Relaxed structures from a DFT study of these cases:
- a 2-atom Ir cluster on Si(110), with one H on each top Si atom
- a single Ir adatom on Si(110), with one H on each top Si atom
- a 3-atom Ir cluster on Si(110), with one H on each top Si atom

They can include metastable forms and reference structures, such as a clean host or a free molecule. Learned potentials proposed many of the starting structures, and made any amorphous part.

A slab (H24IrSi60, net moment 1 μB), relaxed in r2SCAN+rVV10 with the first 24 atoms held:
85
Lattice="11.531 0 0 0 10.8715 0 0 0 28.6" pbc="T T F"
H 0 0.874 2
H 3.844 0.874 2
H 7.687 0.874 2
H 1.922 3.203 2
H 5.766 3.203 2
H 9.609 3.203 2
H 0 6.31 2
H 3.844 6.31 2
H 7.687 6.31 2
H 1.922 8.639 2
H 5.766 8.639 2
H 9.609 8.639 2
Si 0 0 3.214
Si 3.844 0 3.214
Si 7.687 0 3.214
Si 1.922 4.077 3.214
Si 5.766 4.077 3.214
Si 9.609 4.077 3.214
Si 0 5.436 3.214
Si 3.844 5.436 3.214
Si 7.687 5.436 3.214
Si 1.922 9.513 3.214
Si 5.766 9.513 3.214
Si 9.609 9.513 3.214
Si 3.844 1.37 5.119
Si 7.693 1.363 5.134
Si 11.526 1.359 5.136
Si 1.915 2.716 5.129
Si 5.77 2.72 5.133
Si 9.611 2.721 5.132
Si 3.841 6.788 5.132
Si 7.699 6.789 5.133
Si 11.522 6.789 5.136
Si 1.917 8.149 5.118
Si 5.769 8.144 5.112
Si 9.61 8.165 5.137
Si 3.846 0.022 7.037
Si 3.834 5.396 7.033
Si 1.92 9.539 7.005
Si 5.774 9.541 6.989
Si 0.002 0.019 7.074
Si 7.689 0.022 7.069
Si 9.609 4.029 7.087
Si 1.899 4.059 7.059
Si 5.78 4.07 7.06
Si 7.703 5.421 7.051
Si 11.516 5.423 7.059
Si 9.611 9.528 7.061
Si 5.765 8.137 8.848
Si 3.848 1.425 8.932
Si 3.843 6.788 8.921
Si 1.924 8.171 8.897
Si 1.912 2.748 9.017
Si 9.606 2.654 9.032
Si 5.768 2.766 9.022
Si 0.009 6.796 8.967
Si 7.698 6.795 8.955
Si 9.616 8.153 8.966
Si 0.031 1.309 9.057
Si 7.646 1.316 9.052
Si 3.821 0.03 10.823
Si 5.641 9.446 10.763
Si 9.606 4.094 10.89
Si 1.971 4.166 10.917
Si 5.721 4.191 10.923
Si 0 5.439 10.886
Si 7.691 5.456 10.885
Si 2.015 9.443 10.854
Si 9.606 9.454 10.922
Si 3.835 5.614 10.993
Si 0.043 10.746 10.975
Si 7.63 10.734 10.954
Ir 3.621 7.874 11.697
H 5.388 8.347 11.944
H 2.213 7.226 11.991
H 3.872 0.84 12.077
H 1.957 3.273 12.117
H 5.736 3.304 12.129
H 9.602 3.259 12.131
H 11.478 6.325 12.09
H 7.737 6.354 12.08
H 9.596 8.531 12.097
H 7.575 0.714 12.18
H 0.049 0.75 12.187
H 3.55 8.101 13.231

A slab (H24IrSi60, net moment 1 μB), relaxed in PBEsol with the first 24 atoms held:
85
Lattice="11.531 0 0 0 10.8715 0 0 0 28.6" pbc="T T F"
H 0 0.874 2
H 3.844 0.874 2
H 7.687 0.874 2
H 1.922 3.203 2
H 5.766 3.203 2
H 9.609 3.203 2
H 0 6.31 2
H 3.844 6.31 2
H 7.687 6.31 2
H 1.922 8.639 2
H 5.766 8.639 2
H 9.609 8.639 2
Si 0 0 3.214
Si 3.844 0 3.214
Si 7.687 0 3.214
Si 1.922 4.077 3.214
Si 5.766 4.077 3.214
Si 9.609 4.077 3.214
Si 0 5.436 3.214
Si 3.844 5.436 3.214
Si 7.687 5.436 3.214
Si 1.922 9.513 3.214
Si 5.766 9.513 3.214
Si 9.609 9.513 3.214
Si 3.844 1.371 5.115
Si 7.694 1.365 5.131
Si 11.526 1.36 5.132
Si 1.915 2.715 5.126
Si 5.77 2.72 5.13
Si 9.611 2.721 5.129
Si 3.841 6.787 5.131
Si 7.7 6.79 5.13
Si 11.52 6.788 5.134
Si 1.917 8.145 5.113
Si 5.77 8.141 5.105
Si 9.611 8.165 5.134
Si 3.848 0.023 7.031
Si 3.829 5.391 7.03
Si 7.703 5.418 7.042
Si 1.921 9.544 6.991
Si 5.779 9.548 6.972
Si 0.004 0.023 7.069
Si 7.693 0.025 7.064
Si 9.605 4.024 7.084
Si 1.895 4.057 7.053
Si 5.778 4.069 7.057
Si 11.511 5.419 7.053
Si 9.614 9.533 7.053
Si 5.774 8.134 8.818
Si 3.848 1.431 8.919
Si 3.848 6.793 8.913
Si 7.704 6.793 8.94
Si 1.926 8.171 8.88
Si 9.602 2.648 9.027
Si 1.913 2.752 9.014
Si 5.773 2.768 9.019
Si 0.011 6.797 8.954
Si 9.62 8.152 8.951
Si 0.03 1.312 9.051
Si 7.641 1.307 9.053
Si 5.623 9.427 10.736
Si 3.814 0.022 10.806
Si 1.993 9.454 10.822
Si 9.612 4.1 10.875
Si 1.986 4.183 10.902
Si 5.722 4.202 10.912
Si 0.008 5.442 10.871
Si 7.697 5.458 10.869
Si 9.594 9.449 10.907
Si 7.609 10.712 10.946
Si 3.845 5.635 10.99
Si 0.024 10.748 10.961
Ir 3.652 7.914 11.614
H 2.215 7.267 11.89
H 5.366 8.269 11.944
H 3.877 0.827 12.076
H 1.97 3.284 12.114
H 5.74 3.31 12.128
H 9.607 3.264 12.13
H 11.487 6.339 12.083
H 7.748 6.368 12.07
H 9.599 8.514 12.088
H 7.556 0.695 12.185
H 0.036 0.753 12.187
H 3.565 8.147 13.158

A slab (H24IrSi60, net moment 1 μB), relaxed in rev-vdW-DF2 with the first 24 atoms held:
85
Lattice="11.531 0 0 0 10.8715 0 0 0 28.6" pbc="T T F"
H 0 0.874 2
H 3.844 0.874 2
H 7.687 0.874 2
H 1.922 3.203 2
H 5.766 3.203 2
H 9.609 3.203 2
H 0 6.31 2
H 3.844 6.31 2
H 7.687 6.31 2
H 1.922 8.639 2
H 5.766 8.639 2
H 9.609 8.639 2
Si 0 0 3.214
Si 3.844 0 3.214
Si 7.687 0 3.214
Si 1.922 4.077 3.214
Si 5.766 4.077 3.214
Si 9.609 4.077 3.214
Si 0 5.436 3.214
Si 3.844 5.436 3.214
Si 7.687 5.436 3.214
Si 1.922 9.513 3.214
Si 5.766 9.513 3.214
Si 9.609 9.513 3.214
Si 3.844 1.368 5.13
Si 7.694 1.361 5.145
Si 11.526 1.357 5.146
Si 1.915 2.719 5.14
Si 5.771 2.722 5.143
Si 9.611 2.724 5.144
Si 3.841 6.785 5.144
Si 7.699 6.788 5.144
Si 11.522 6.786 5.147
Si 5.769 8.146 5.122
Si 1.917 8.15 5.129
Si 9.61 8.167 5.147
Si 1.92 9.537 7.027
Si 5.775 9.538 7.012
Si 0.003 0.021 7.094
Si 3.847 0.022 7.057
Si 7.69 0.022 7.089
Si 9.608 4.029 7.108
Si 1.899 4.059 7.078
Si 5.78 4.071 7.08
Si 3.834 5.399 7.058
Si 7.704 5.425 7.073
Si 11.515 5.427 7.082
Si 9.613 9.526 7.082
Si 5.765 8.139 8.882
Si 1.927 8.175 8.933
Si 3.849 1.429 8.955
Si 1.911 2.752 9.046
Si 0.01 6.794 9.001
Si 3.842 6.785 8.961
Si 7.699 6.793 8.988
Si 9.617 8.156 8.998
Si 0.03 1.307 9.086
Si 7.647 1.31 9.082
Si 9.605 2.656 9.062
Si 5.774 2.769 9.05
Si 5.637 9.449 10.807
Si 3.821 0.044 10.864
Si 9.606 4.088 10.935
Si 0 5.439 10.932
Si 7.694 5.459 10.931
Si 2.018 9.449 10.899
Si 1.97 4.161 10.96
Si 5.726 4.184 10.968
Si 3.838 5.608 11.043
Si 9.606 9.452 10.967
Si 7.63 10.737 11.001
Si 0.041 10.753 11.02
Ir 3.622 7.872 11.756
H 5.391 8.337 11.998
H 3.878 0.873 12.117
H 11.475 6.34 12.137
H 7.739 6.374 12.126
H 2.202 7.223 12.068
H 9.599 8.514 12.144
H 7.572 0.735 12.228
H 0.049 0.773 12.232
H 9.601 3.234 12.176
H 1.958 3.251 12.161
H 5.74 3.28 12.173
H 3.533 8.13 13.301

A slab (H24Ir2Si60), relaxed in r2SCAN+rVV10 with the first 24 atoms held:
86
Lattice="11.531 0 0 0 10.8715 0 0 0 28.6" pbc="T T F"
H 0 0.874 2
H 3.844 0.874 2
H 7.687 0.874 2
H 1.922 3.203 2
H 5.766 3.203 2
H 9.609 3.203 2
H 0 6.31 2
H 3.844 6.31 2
H 7.687 6.31 2
H 1.922 8.639 2
H 5.766 8.639 2
H 9.609 8.639 2
Si 0 0 3.214
Si 3.844 0 3.214
Si 7.687 0 3.214
Si 1.922 4.077 3.214
Si 5.766 4.077 3.214
Si 9.609 4.077 3.214
Si 0 5.436 3.214
Si 3.844 5.436 3.214
Si 7.687 5.436 3.214
Si 1.922 9.513 3.214
Si 5.766 9.513 3.214
Si 9.609 9.513 3.214
Si 3.847 1.359 5.136
Si 7.695 1.37 5.136
Si 11.525 1.357 5.132
Si 1.915 2.707 5.135
Si 5.762 2.718 5.136
Si 9.616 2.72 5.132
Si 3.837 6.802 5.108
Si 7.698 6.793 5.117
Si 11.527 6.78 5.15
Si 5.773 8.147 5.108
Si 1.911 8.155 5.117
Si 9.613 8.169 5.15
Si 3.798 5.408 6.986
Si 7.685 5.395 6.999
Si 5.811 9.541 6.987
Si 1.925 9.554 7
Si 0.008 0.039 7.082
Si 3.872 0.005 7.065
Si 7.698 0.056 7.088
Si 1.911 4.021 7.088
Si 9.601 4.038 7.082
Si 5.737 4.072 7.065
Si 11.525 5.407 7.08
Si 9.615 9.542 7.08
Si 3.825 6.823 8.838
Si 5.785 8.125 8.837
Si 7.719 6.738 8.897
Si 1.891 8.211 8.898
Si 0.016 1.377 9.046
Si 9.592 2.7 9.046
Si 0.008 6.801 8.978
Si 9.602 8.147 8.977
Si 3.885 1.289 9.054
Si 7.627 1.36 9.082
Si 1.982 2.718 9.082
Si 5.724 2.789 9.054
Si 7.792 5.388 10.817
Si 1.817 9.562 10.817
Si 2.068 4.213 10.949
Si 0.082 5.471 10.916
Si 3.846 5.787 10.922
Si 5.763 9.162 10.922
Si 9.527 9.477 10.916
Si 7.54 10.735 10.948
Si 9.715 4.097 10.96
Si 5.764 4.251 10.953
Si 3.845 10.698 10.953
Si 11.425 10.853 10.959
Ir 6.154 6.857 11.509
Ir 3.454 8.092 11.509
H 0.012 6.355 12.118
H 2.192 7.351 12.122
H 7.417 7.596 12.122
H 9.597 8.594 12.118
H 3.921 0.67 12.181
H 7.524 0.705 12.185
H 11.453 0.833 12.186
H 9.686 3.245 12.187
H 2.085 3.371 12.185
H 5.69 3.407 12.181
H 5.921 6.668 13.034
H 3.688 8.279 13.033

A slab (H24Ir2Si60), relaxed in r2SCAN+rVV10 with the first 24 atoms held:
86
Lattice="11.531 0 0 0 10.8715 0 0 0 28.6" pbc="T T F"
H 0 0.874 2
H 3.844 0.874 2
H 7.687 0.874 2
H 1.922 3.203 2
H 5.766 3.203 2
H 9.609 3.203 2
H 0 6.31 2
H 3.844 6.31 2
H 7.687 6.31 2
H 1.922 8.639 2
H 5.766 8.639 2
H 9.609 8.639 2
Si 0 0 3.214
Si 3.844 0 3.214
Si 7.687 0 3.214
Si 1.922 4.077 3.214
Si 5.766 4.077 3.214
Si 9.609 4.077 3.214
Si 0 5.436 3.214
Si 3.844 5.436 3.214
Si 7.687 5.436 3.214
Si 1.922 9.513 3.214
Si 5.766 9.513 3.214
Si 9.609 9.513 3.214
Si 7.695 1.35 5.126
Si 11.516 1.353 5.132
Si 1.914 2.683 5.115
Si 5.78 2.7 5.127
Si 9.604 2.724 5.141
Si 3.852 6.829 5.063
Si 7.686 6.796 5.148
Si 11.526 6.804 5.118
Si 1.916 8.164 5.115
Si 9.605 8.172 5.147
Si 3.851 1.347 5.151
Si 5.775 8.182 5.17
Si 3.836 5.335 6.829
Si 1.912 4.033 7.027
Si 0.011 5.413 7.006
Si 1.909 9.549 7.01
Si 3.84 0.024 7.113
Si 7.678 0.035 7.069
Si 11.528 0.044 7.087
Si 5.774 4.042 7.053
Si 9.61 4.072 7.082
Si 7.681 5.436 7.079
Si 5.765 9.536 7.134
Si 9.606 9.54 7.078
Si 3.92 6.7 8.65
Si 1.987 8.096 8.838
Si 11.527 6.746 8.927
Si 0.052 1.389 9.049
Si 7.667 1.415 8.981
Si 9.625 2.733 9.038
Si 1.97 2.797 9.04
Si 5.717 2.766 9.048
Si 7.686 6.805 9.003
Si 5.741 8.109 9.017
Si 9.628 8.144 8.975
Si 3.83 1.34 9.092
Si 3.871 5.767 10.733
Si 7.718 0.012 10.848
Si 11.445 5.372 10.821
Ir 4.075 8.222 10.797
Si 5.65 4.24 10.925
Si 1.956 4.265 10.927
Si 7.634 5.486 10.94
Si 1.869 9.229 10.894
Si 9.62 9.51 10.875
Si 0.072 10.764 10.895
Si 9.515 4.094 10.984
Si 3.777 10.824 11.036
Ir 1.563 6.883 11.404
Si 5.784 9.72 11.463
H 7.843 0.908 12.044
H 0.151 0.71 12.146
H 7.663 6.389 12.13
H 0.323 7.555 12.129
H 9.565 8.657 12.1
H 3.337 0.714 12.242
H 9.563 3.228 12.199
H 5.565 3.409 12.165
H 2.057 3.457 12.174
H 4.667 7.786 12.191
H 1.959 6.746 12.906
H 6.116 9.512 12.906

A slab (H24Ir2Si60), relaxed in PBEsol with the first 24 atoms held:
86
Lattice="11.531 0 0 0 10.8715 0 0 0 28.6" pbc="T T F"
H 0 0.874 2
H 3.844 0.874 2
H 7.687 0.874 2
H 1.922 3.203 2
H 5.766 3.203 2
H 9.609 3.203 2
H 0 6.31 2
H 3.844 6.31 2
H 7.687 6.31 2
H 1.922 8.639 2
H 5.766 8.639 2
H 9.609 8.639 2
Si 0 0 3.214
Si 3.844 0 3.214
Si 7.687 0 3.214
Si 1.922 4.077 3.214
Si 5.766 4.077 3.214
Si 9.609 4.077 3.214
Si 0 5.436 3.214
Si 3.844 5.436 3.214
Si 7.687 5.436 3.214
Si 1.922 9.513 3.214
Si 5.766 9.513 3.214
Si 9.609 9.513 3.214
Si 7.698 1.353 5.119
Si 11.516 1.353 5.129
Si 1.915 2.682 5.112
Si 5.78 2.698 5.123
Si 9.606 2.727 5.14
Si 3.853 6.836 5.056
Si 7.686 6.796 5.145
Si 11.525 6.806 5.114
Si 1.914 8.164 5.112
Si 9.605 8.173 5.145
Si 3.851 1.344 5.151
Si 5.777 8.184 5.169
Si 3.841 5.328 6.807
Si 1.914 4.034 7.022
Si 5.778 4.039 7.048
Si 0.017 5.417 7.001
Si 1.902 9.543 7.009
Si 3.835 0.02 7.112
Si 7.675 0.038 7.057
Si 11.525 0.045 7.082
Si 9.613 4.079 7.076
Si 7.68 5.437 7.074
Si 5.764 9.539 7.126
Si 9.603 9.543 7.073
Si 3.955 6.7 8.624
Si 2.008 8.075 8.827
Si 11.525 6.741 8.926
Si 0.053 1.397 9.035
Si 7.661 1.423 8.96
Si 9.622 2.733 9.025
Si 1.973 2.799 9.032
Si 5.707 2.768 9.044
Si 7.691 6.807 8.994
Si 5.763 8.134 9.02
Si 9.634 8.142 8.964
Si 3.827 1.333 9.092
Si 3.861 5.779 10.713
Si 7.718 0.006 10.811
Si 11.409 5.337 10.788
Ir 4.049 8.226 10.758
Si 5.627 4.246 10.914
Si 1.945 4.273 10.906
Si 7.613 5.487 10.927
Si 1.859 9.233 10.864
Si 9.624 9.513 10.856
Si 0.072 10.767 10.872
Si 9.477 4.076 10.974
Si 3.784 10.8 11.022
Ir 1.545 6.86 11.302
Si 5.803 9.679 11.404
H 7.819 0.892 12.033
H 0.32 7.583 12.03
H 0.162 0.706 12.14
H 7.657 6.39 12.131
H 9.571 8.661 12.098
H 9.527 3.203 12.199
H 5.55 3.416 12.169
H 2.057 3.478 12.174
H 4.616 7.8 12.178
H 3.372 0.684 12.255
H 1.925 6.74 12.824
H 6.173 9.418 12.842

A slab (H24Ir2Si60), relaxed in rev-vdW-DF2 with the first 24 atoms held:
86
Lattice="11.531 0 0 0 10.8715 0 0 0 28.6" pbc="T T F"
H 0 0.874 2
H 3.844 0.874 2
H 7.687 0.874 2
H 1.922 3.203 2
H 5.766 3.203 2
H 9.609 3.203 2
H 0 6.31 2
H 3.844 6.31 2
H 7.687 6.31 2
H 1.922 8.639 2
H 5.766 8.639 2
H 9.609 8.639 2
Si 0 0 3.214
Si 3.844 0 3.214
Si 7.687 0 3.214
Si 1.922 4.077 3.214
Si 5.766 4.077 3.214
Si 9.609 4.077 3.214
Si 0 5.436 3.214
Si 3.844 5.436 3.214
Si 7.687 5.436 3.214
Si 1.922 9.513 3.214
Si 5.766 9.513 3.214
Si 9.609 9.513 3.214
Si 7.696 1.346 5.138
Si 11.514 1.35 5.142
Si 1.912 2.684 5.125
Si 5.782 2.702 5.136
Si 3.853 6.826 5.074
Si 11.525 6.802 5.13
Si 1.916 8.167 5.128
Si 3.852 1.344 5.162
Si 9.603 2.727 5.153
Si 7.686 6.794 5.159
Si 5.775 8.186 5.183
Si 9.605 8.175 5.159
Si 3.836 5.327 6.843
Si 1.908 4.03 7.046
Si 0.009 5.418 7.031
Si 1.909 9.55 7.034
Si 3.842 0.026 7.133
Si 7.677 0.034 7.093
Si 11.527 0.048 7.109
Si 5.778 4.038 7.073
Si 9.609 4.071 7.105
Si 7.681 5.439 7.101
Si 9.607 9.537 7.102
Si 5.764 9.531 7.16
Si 3.912 6.693 8.673
Si 1.993 8.101 8.875
Si 7.666 1.406 9.017
Si 0 6.748 8.965
Si 7.685 6.803 9.036
Si 9.628 8.148 9.01
Si 3.831 1.343 9.119
Si 0.052 1.388 9.081
Si 9.623 2.734 9.071
Si 1.97 2.802 9.068
Si 5.721 2.768 9.079
Si 5.733 8.108 9.053
Si 3.878 5.766 10.773
Si 7.722 0.026 10.914
Si 11.451 5.373 10.872
Ir 4.115 8.227 10.875
Si 9.619 9.507 10.925
Si 0.073 10.767 10.938
Si 9.518 4.088 11.03
Si 5.657 4.234 10.968
Si 1.966 4.258 10.975
Si 7.639 5.488 10.987
Si 1.884 9.237 10.951
Si 3.766 10.859 11.09
Ir 1.571 6.893 11.483
Si 5.773 9.778 11.582
H 7.887 0.958 12.091
H 0.153 0.729 12.191
H 9.57 3.209 12.248
H 2.07 3.428 12.22
H 5.563 3.391 12.211
H 7.667 6.406 12.179
H 0.302 7.55 12.206
H 4.765 7.731 12.239
H 9.569 8.636 12.15
H 3.291 0.778 12.278
H 1.973 6.767 13
H 6.071 9.609 13.047

A slab (H24Ir3Si60, net moment 1 μB), relaxed in r2SCAN+rVV10 with the first 24 atoms held:
87
Lattice="11.531 0 0 0 10.8715 0 0 0 28.6" pbc="T T F"
H 0 0.874 2
H 3.844 0.874 2
H 7.687 0.874 2
H 1.922 3.203 2
H 5.766 3.203 2
H 9.609 3.203 2
H 0 6.31 2
H 3.844 6.31 2
H 7.687 6.31 2
H 1.922 8.639 2
H 5.766 8.639 2
H 9.609 8.639 2
Si 0 0 3.214
Si 3.844 0 3.214
Si 7.687 0 3.214
Si 1.922 4.077 3.214
Si 5.766 4.077 3.214
Si 9.609 4.077 3.214
Si 0 5.436 3.214
Si 3.844 5.436 3.214
Si 7.687 5.436 3.214
Si 1.922 9.513 3.214
Si 5.766 9.513 3.214
Si 9.609 9.513 3.214
Si 3.847 1.36 5.13
Si 11.528 1.359 5.1
Si 1.92 2.718 5.12
Si 5.766 2.727 5.143
Si 9.596 2.7 5.129
Si 0.002 6.824 5.103
Si 3.865 6.792 5.14
Si 7.682 6.798 5.121
Si 1.943 8.15 5.128
Si 5.777 8.164 5.129
Si 9.594 8.159 5.136
Si 7.67 1.343 5.161
Si 1.927 4.112 7.012
Si 9.583 4.118 7.004
Si 11.521 5.468 7.018
Si 1.934 9.503 7.047
Si 11.52 10.828 6.967
Si 3.862 10.856 7.038
Si 7.684 0.014 7.13
Si 5.784 4.069 7.081
Si 3.856 5.439 7.073
Si 7.676 5.474 7.057
Si 5.764 9.478 7.078
Si 9.58 9.512 7.062
Si 0.04 1.407 8.749
Si 3.908 1.348 8.938
Si 1.984 2.696 8.869
Si 11.467 6.901 8.924
Si 5.834 2.718 9.026
Si 7.674 6.761 9.027
Si 5.729 8.076 8.989
Si 1.917 8.152 8.982
Si 9.544 8.229 9.037
Si 7.773 1.383 9.078
Si 9.829 3.066 9.069
Si 3.772 6.693 9.073
Si 11.367 5.013 10.244
Ir 9.665 1.234 10.639
Si 0.362 0.411 10.838
Si 5.786 9.523 10.823
Si 3.881 0.004 10.855
Si 1.665 3.774 10.909
Si 5.705 4.053 10.94
Si 7.661 5.387 10.948
Si 1.927 9.565 10.863
Si 9.656 9.641 10.946
Si 3.637 5.201 10.969
Ir 9.576 4.032 11.287
Si 7.694 10.842 11.282
H 7.393 6.418 12.004
H 3.89 0.871 12.071
H 5.766 3.121 12.109
H 5.774 8.701 12.074
H 1.829 8.772 12.125
H 9.466 5.361 12.176
H 3.613 6.088 12.173
H 10.207 8.96 12.151
Ir 0.309 2.269 12.337
H 11.041 3.818 12.426
H 7.245 0.419 12.642
Si 9.564 2.256 12.814
H 1.292 1.148 12.932
H 1.133 2.941 13.528

A slab (H24Ir3Si60), relaxed in PBEsol with the first 24 atoms held:
87
Lattice="11.531 0 0 0 10.8715 0 0 0 28.6" pbc="T T F"
H 0 0.874 2
H 3.844 0.874 2
H 7.687 0.874 2
H 1.922 3.203 2
H 5.766 3.203 2
H 9.609 3.203 2
H 0 6.31 2
H 3.844 6.31 2
H 7.687 6.31 2
H 1.922 8.639 2
H 5.766 8.639 2
H 9.609 8.639 2
Si 0 0 3.214
Si 3.844 0 3.214
Si 7.687 0 3.214
Si 1.922 4.077 3.214
Si 5.766 4.077 3.214
Si 9.609 4.077 3.214
Si 0 5.436 3.214
Si 3.844 5.436 3.214
Si 7.687 5.436 3.214
Si 1.922 9.513 3.214
Si 5.766 9.513 3.214
Si 9.609 9.513 3.214
Si 0 1.361 5.097
Si 3.848 1.361 5.128
Si 1.922 2.721 5.12
Si 5.766 2.729 5.14
Si 9.596 2.696 5.122
Si 0.003 6.825 5.101
Si 3.867 6.792 5.138
Si 7.682 6.8 5.117
Si 1.946 8.149 5.126
Si 5.78 8.166 5.128
Si 9.595 8.159 5.133
Si 7.667 1.343 5.156
Si 1.927 4.119 7.008
Si 9.582 4.122 6.986
Si 11.522 5.47 7.018
Si 1.937 9.502 7.041
Si 11.524 10.824 6.957
Si 3.867 10.855 7.033
Si 7.686 0.024 7.127
Si 5.787 4.07 7.078
Si 3.862 5.442 7.07
Si 7.677 5.479 7.052
Si 5.767 9.477 7.076
Si 9.577 9.516 7.053
Si 0.042 1.414 8.731
Si 3.917 1.35 8.928
Si 1.991 2.695 8.858
Si 11.458 6.91 8.914
Si 5.843 2.719 9.017
Si 7.676 6.759 9.026
Si 5.733 8.077 8.986
Si 1.918 8.15 8.972
Si 9.539 8.24 9.029
Si 7.793 1.402 9.057
Si 9.832 3.084 9.052
Si 3.77 6.69 9.07
Si 11.358 4.987 10.189
Ir 9.681 1.234 10.607
Si 3.888 0.005 10.841
Si 0.39 0.431 10.826
Si 5.806 9.54 10.808
Si 1.932 9.565 10.847
Si 1.653 3.77 10.896
Si 5.697 4.059 10.923
Si 7.66 5.379 10.942
Si 9.679 9.66 10.923
Si 3.624 5.192 10.952
Ir 9.567 4.022 11.275
Si 7.713 10.867 11.262
H 7.386 6.425 12
H 3.883 0.875 12.07
H 5.757 3.119 12.102
H 9.448 5.369 12.15
H 5.81 8.724 12.077
H 1.835 8.774 12.125
H 10.236 8.983 12.142
H 3.605 6.085 12.167
Ir 0.291 2.289 12.307
H 11.047 3.863 12.389
H 7.268 0.449 12.64
Si 9.54 2.23 12.782
H 1.291 1.181 12.917
H 1.101 2.955 13.519

A slab (H24Ir3Si60), relaxed in rev-vdW-DF2 with the first 24 atoms held:
87
Lattice="11.531 0 0 0 10.8715 0 0 0 28.6" pbc="T T F"
H 0 0.874 2
H 3.844 0.874 2
H 7.687 0.874 2
H 1.922 3.203 2
H 5.766 3.203 2
H 9.609 3.203 2
H 0 6.31 2
H 3.844 6.31 2
H 7.687 6.31 2
H 1.922 8.639 2
H 5.766 8.639 2
H 9.609 8.639 2
Si 0 0 3.214
Si 3.844 0 3.214
Si 7.687 0 3.214
Si 1.922 4.077 3.214
Si 5.766 4.077 3.214
Si 9.609 4.077 3.214
Si 0 5.436 3.214
Si 3.844 5.436 3.214
Si 7.687 5.436 3.214
Si 1.922 9.513 3.214
Si 5.766 9.513 3.214
Si 9.609 9.513 3.214
Si 0.003 1.358 5.112
Si 3.848 1.353 5.145
Si 1.927 2.721 5.132
Si 9.601 2.703 5.139
Si 0.001 6.825 5.109
Si 7.675 6.795 5.133
Si 1.947 8.154 5.144
Si 9.591 8.158 5.138
Si 7.67 1.347 5.159
Si 5.765 2.73 5.156
Si 3.866 6.783 5.162
Si 5.773 8.177 5.156
Si 1.935 4.111 7.036
Si 9.6 4.117 7.023
Si 0.006 5.464 7.022
Si 11.525 10.832 6.99
Si 3.854 0.004 7.081
Si 7.692 0.031 7.135
Si 5.793 4.046 7.118
Si 3.875 5.439 7.114
Si 7.678 5.465 7.074
Si 1.935 9.498 7.078
Si 5.76 9.492 7.122
Si 9.58 9.518 7.057
Si 11.518 1.412 8.786
Si 1.933 2.731 8.932
Si 11.467 6.877 8.922
Si 3.873 1.375 8.995
Si 7.672 6.761 9.039
Si 1.919 8.143 9.022
Si 9.548 8.21 9.009
Si 7.836 1.424 9.054
Si 5.839 2.7 9.085
Si 9.715 3.005 9.089
Si 3.787 6.696 9.125
Si 5.744 8.112 9.059
Si 11.295 5.137 10.461
Ir 9.601 1.098 10.734
Si 3.879 0.024 10.914
Si 0.374 0.424 10.878
Si 5.792 9.543 10.942
Si 1.932 9.563 10.904
Si 1.618 3.821 10.992
Si 5.748 4.075 10.992
Si 3.654 5.204 11.041
Si 7.729 5.416 10.978
Si 9.682 9.501 10.979
Ir 9.562 3.966 11.331
Si 7.793 10.61 11.616
H 7.496 6.457 12.046
H 10.506 8.845 12.049
H 3.855 0.905 12.131
H 5.632 8.649 12.147
H 5.819 3.136 12.17
H 3.64 6.113 12.242
H 1.818 8.769 12.176
Ir 0.346 2.252 12.414
H 11.058 3.782 12.515
H 8.981 4.5 12.763
Si 9.579 2.118 12.894
H 1.383 1.139 12.978
H 7.516 10.87 13.077
H 1.194 2.954 13.59
